Relaxed surfaces of AlInRh2 (Fm-3m)

Miller indices refer to the conventional cell with roughly a = 6.2 Å. A slab's termination, or an adsorbate's site, needn't be the most stable one. Unless it was free, the lattice is the bulk crystal's, which may come from another functional.

A (110) slab (4 Al, 4 In and 8 Rh atoms), relaxed in RPBE:
16
Lattice="4.4575 0 0 0 6.3038 0 0 0 21.0262" pbc="T T F"
In 0 3.152 6.81
Al 0 0 7.266
Rh 2.229 1.566 7.295
Rh 2.229 4.738 7.295
Al 2.229 3.152 9.348
In 2.229 0 9.443
Rh 0 1.603 9.394
Rh 0 4.7 9.394
Rh 2.229 1.549 11.632
In 0 3.152 11.584
Rh 2.229 4.755 11.632
Al 0 0 11.678
Rh 0 1.586 13.731
Rh 0 4.718 13.731
Al 2.229 3.152 13.761
In 2.229 0 14.217

A (110) slab with H added as an adsorbate (8 Al, 1 H, 8 In and 16 Rh atoms), relaxed in RPBE with the first 16 atoms held:
33
Lattice="4.4575 6.3038 0 -4.4575 6.3038 0 0 0 21.0262" pbc="T T F"
In 0 3.152 5.56
In 0 9.456 5.56
Al 0 0 6.016
Rh -2.229 4.738 6.045
Rh 2.229 4.738 6.045
Al 0 6.304 6.016
Rh -2.229 7.87 6.045
Rh 2.229 7.87 6.045
Rh 0 1.603 8.144
Al -2.229 3.152 8.098
Al 2.229 3.152 8.098
Rh 0 4.7 8.144
Rh 0 7.907 8.144
Rh 0 11.004 8.144
In -2.229 6.304 8.193
In 2.229 6.304 8.193
In -0.005 3.152 10.339
In 0.009 9.456 10.334
Al 0.002 0.008 10.422
Rh 2.221 4.749 10.384
Rh -2.22 4.763 10.384
Al 0.002 6.296 10.422
Rh 2.238 7.844 10.384
Rh -2.236 7.859 10.384
Rh -0.022 1.645 12.548
Rh -0.022 4.659 12.548
Rh -0.01 7.858 12.467
Al -2.175 9.456 12.498
Al 2.188 9.456 12.503
Rh -0.01 11.054 12.467
In -2.241 6.31 13.003
In 2.216 6.297 13.003
H 0.477 3.152 13.474

A (110) slab with H added as an adsorbate (8 Al, 1 H, 8 In and 16 Rh atoms), relaxed in RPBE with the first 16 atoms held:
33
Lattice="4.4575 6.3038 0 -4.4575 6.3038 0 0 0 21.0262" pbc="T T F"
In 0 3.152 5.56
In 0 9.456 5.56
Al 0 0 6.016
Rh -2.229 4.738 6.045
Rh 2.229 4.738 6.045
Al 0 6.304 6.016
Rh -2.229 7.87 6.045
Rh 2.229 7.87 6.045
Rh 0 1.603 8.144
Al -2.229 3.152 8.098
Al 2.229 3.152 8.098
Rh 0 4.7 8.144
Rh 0 7.907 8.144
Rh 0 11.004 8.144
In -2.229 6.304 8.193
In 2.229 6.304 8.193
In 0 3.131 10.34
In 0 9.463 10.333
Rh -2.196 4.753 10.375
Rh 2.196 4.753 10.375
Al 0 6.322 10.416
Rh -2.226 7.852 10.389
Rh 2.226 7.852 10.389
Al 0 12.597 10.426
Rh 0 1.537 12.487
Al -2.222 3.153 12.525
Al 2.222 3.153 12.525
Rh 0 7.887 12.479
Rh 0 11.026 12.46
Rh 0 4.614 12.581
In -2.206 6.266 12.976
In 2.206 6.266 12.976
H 0 4.336 14.158
